Relaxed crystal structures

ZnCr2(PO4)2 (C2/c), relaxed in r2SCAN+U:
{"group": "C2/c", "cell": {"a": 18.36, "b": 5.081, "c": 15.957, "beta": 121.75}, "sites": [["Zn", "8f", 0.116, 0.1768, 0.1318], ["Cr", "4c", 0.25, 0.25, 0], ["Cr", "4e", 0, 0.2414, 0.25], ["Cr", "8f", 0.1073, 0.2539, 0.4737], ["P", "8f", 0.01, 0.2816, 0.6002], ["P", "8f", 0.2083, 0.2368, 0.3583], ["O", "8f", 0.0147, 0.418, 0.1269], ["O", "8f", 0.0199, 0.0974, 0.6789], ["O", "8f", 0.0788, 0.2579, 0.9958], ["O", "8f", 0.0843, 0.2119, 0.5837], ["O", "8f", 0.1239, 0.2841, 0.3582], ["O", "8f", 0.1948, 0.3015, 0.2586], ["O", "8f", 0.2243, 0.0723, 0.5608], ["O", "8f", 0.2588, 0.4581, 0.1092]]}

ZnCrO3 (P-1), relaxed in r2SCAN+U:
{"group": "P-1", "cell": {"a": 4.894, "b": 5.024, "c": 5.31, "alpha": 115, "beta": 92.07, "gamma": 118.19}, "sites": [["Zn", "2i", 0.1112, 0.2445, 0.4011], ["Cr", "2i", 0.3438, 0.7021, 0.0365], ["O", "2i", 0.0574, 0.5185, 0.2466], ["O", "2i", 0.2904, 0.2364, 0.7658], ["O", "2i", 0.4133, 0.1303, 0.2096]]}

CrO(PO4) (Pnma), relaxed in r2SCAN+U:
{"group": "Pnma", "cell": {"a": 7.917, "b": 6.003, "c": 7.059}, "sites": [["Cr", "4c", 0.1891, 0.25, 0.2092], ["P", "4c", 0.8806, 0.25, 0.8917], ["O", "4c", 0.7328, 0.25, 0.0311], ["O", "4c", 0.0514, 0.25, 0.9927], ["O", "8d", 0.8677, 0.0485, 0.7575], ["O", "4c", 0.3687, 0.25, 0.1275]]}

CrP2O7 (P21), relaxed in r2SCAN+U:
{"group": "P2_1", "cell": {"a": 4.725, "b": 7.89, "c": 6.9, "beta": 106.11}, "sites": [["Cr", "2a", 0.2224, 0.248, 0.2289], ["P", "2a", 0.7689, 0.4851, 0.3921], ["P", "2a", 0.6135, 0.0631, 0.9967], ["O", "2a", 0.4181, 0.0716, 0.1401], ["O", "2a", 0.859, 0.193, 0.0455], ["O", "2a", 0.1379, 0.0878, 0.4186], ["O", "2a", 0.7174, 0.8832, 0.9885], ["O", "2a", 0.0328, 0.4315, 0.3222], ["O", "2a", 0.5741, 0.3311, 0.4044], ["O", "2a", 0.4209, 0.1119, 0.7754]]}

Zn2CrO4 (Fd-3m), relaxed in r2SCAN+U:
{"group": "Fd-3m", "origin": 2, "cell": {"a": 8.346}, "sites": [["Cr", "8a", 0.125, 0.125, 0.125], ["Zn", "16d", 0.5, 0.5, 0.5], ["O", "32e", 0.2495, 0.2495, 0.2495]]}

CrP2O7 (P21), relaxed in r2SCAN+U:
{"group": "P2_1", "cell": {"a": 10.89, "b": 7.807, "c": 11.053, "beta": 90.15}, "sites": [["Cr", "2a", 0.1103, 0, 0.3648], ["Cr", "2a", 0.1284, 0.0195, 0.8658], ["Cr", "2a", 0.3678, 0.5526, 0.1083], ["Cr", "2a", 0.383, 0.5273, 0.617], ["P", "2a", 0.023, 0.4016, 0.379], ["P", "2a", 0.1138, 0.6547, 0.9991], ["P", "2a", 0.1457, 0.4132, 0.7887], ["P", "2a", 0.2449, 0.6259, 0.3677], ["P", "2a", 0.2613, 0.1465, 0.125], ["P", "2a", 0.3573, 0.1218, 0.5323], ["P", "2a", 0.3889, 0.9082, 0.7558], ["P", "2a", 0.4978, 0.9292, 0.1274], ["O", "2a", 0.0018, 0.9431, 0.4894], ["O", "2a", 0.0156, 0.4278, 0.7456], ["O", "2a", 0.0204, 0.6168, 0.0974], ["O", "2a", 0.0287, 0.2111, 0.3604], ["O", "2a", 0.0671, 0.9874, 0.705], ["O", "2a", 0.0682, 0.7972, 0.919], ["O", "2a", 0.1385, 0.4886, 0.9234], ["O", "2a", 0.1593, 0.4633, 0.3515], ["O", "2a", 0.1635, 0.7783, 0.3421], ["O", "2a", 0.1801, 0.074, 0.0261], ["O", "2a", 0.1932, 0.2327, 0.8075], ["O", "2a", 0.2217, 0.0819, 0.249], ["O", "2a", 0.2333, 0.6895, 0.0674], ["O", "2a", 0.2389, 0.0434, 0.4878], ["O", "2a", 0.2387, 0.5163, 0.7155], ["O", "2a", 0.2709, 0.9006, 0.83], ["O", "2a", 0.273, 0.3394, 0.1246], ["O", "2a", 0.2915, 0.6375, 0.4963], ["O", "2a", 0.347, 0.605, 0.277], ["O", "2a", 0.3513, 0.3149, 0.5343], ["O", "2a", 0.3782, 0.0696, 0.6713], ["O", "2a", 0.3925, 0.4948, 0.943], ["O", "2a", 0.3941, 0.0676, 0.1031], ["O", "2a", 0.414, 0.752, 0.6823], ["O", "2a", 0.4602, 0.7542, 0.0828], ["O", "2a", 0.4698, 0.0476, 0.4695], ["O", "2a", 0.4749, 0.4197, 0.7383], ["O", "2a", 0.4915, 0.9343, 0.8474]]}

CrP2O7 (P21/c), relaxed in r2SCAN+U:
{"group": "P2_1/c", "cell": {"a": 7.091, "b": 7.968, "c": 9.206, "beta": 110.3}, "sites": [["Cr", "4e", 0.2758, 0.0078, 0.2472], ["P", "4e", 0.0767, 0.2625, 0.4436], ["P", "4e", 0.6756, 0.2005, 0.4485], ["O", "4e", 0.8936, 0.1498, 0.4504], ["O", "4e", 0.191, 0.3154, 0.6107], ["O", "4e", -0.0092, 0.4117, 0.3383], ["O", "4e", 0.2092, 0.1463, 0.3946], ["O", "4e", 0.5389, 0.079, 0.3296], ["O", "4e", 0.6402, 0.3818, 0.3991], ["O", "4e", 0.6689, 0.1761, 0.6103]]}

ZnCr2O2(PO4)2 (P21/c), relaxed in r2SCAN+U:
{"group": "P2_1/c", "cell": {"a": 7.219, "b": 7.38, "c": 6.999, "beta": 119.19}, "sites": [["Zn", "2a", 0, 0, 0], ["Cr", "4e", 0.7314, 0.2304, 0.5116], ["P", "4e", 0.251, 0.1242, 0.745], ["O", "4e", 0.7648, 0.1735, 0.7726], ["O", "4e", 0.7627, 0.0015, 0.0853], ["O", "4e", 0.4384, 0.2554, 0.8524], ["O", "4e", 0.2627, 0.0136, 0.5681], ["O", "4e", 0.0542, 0.2514, 0.1492]]}

Cr2O5 (Pmmn), relaxed in r2SCAN+U:
{"group": "Pmmn", "origin": 2, "cell": {"a": 10.769, "b": 3.606, "c": 4.77}, "sites": [["Cr", "4f", 0.0967, 0.25, 0.8818], ["O", "4f", 0.1005, 0.25, 0.5582], ["O", "4f", 0.9311, 0.25, 0.0148], ["O", "2a", 0.25, 0.25, 0.0099]]}

CrO(PO4) (P4/n), relaxed in r2SCAN+U:
{"group": "P4/n", "origin": 2, "cell": {"a": 5.867, "c": 4.692}, "sites": [["Cr", "2c", 0.25, 0.25, 0.2872], ["P", "2a", 0.25, 0.75, 0], ["O", "2c", 0.25, 0.25, 0.6151], ["O", "8g", 0.0497, 0.681, 0.809]]}

CrO(PO4) (P42/mbc), relaxed in r2SCAN+U:
{"group": "P4_2/mbc", "cell": {"a": 9.005, "c": 8.512}, "sites": [["Cr", "8h", 0.097, 0.2513, 0], ["P", "4b", 0, 0, 0.25], ["P", "4d", 0, 0.5, 0.25], ["O", "16i", 0.1002, 0.098, 0.1482], ["O", "16i", -0.0059, 0.3589, 0.1502], ["O", "8h", 0.2553, 0.3145, 0]]}
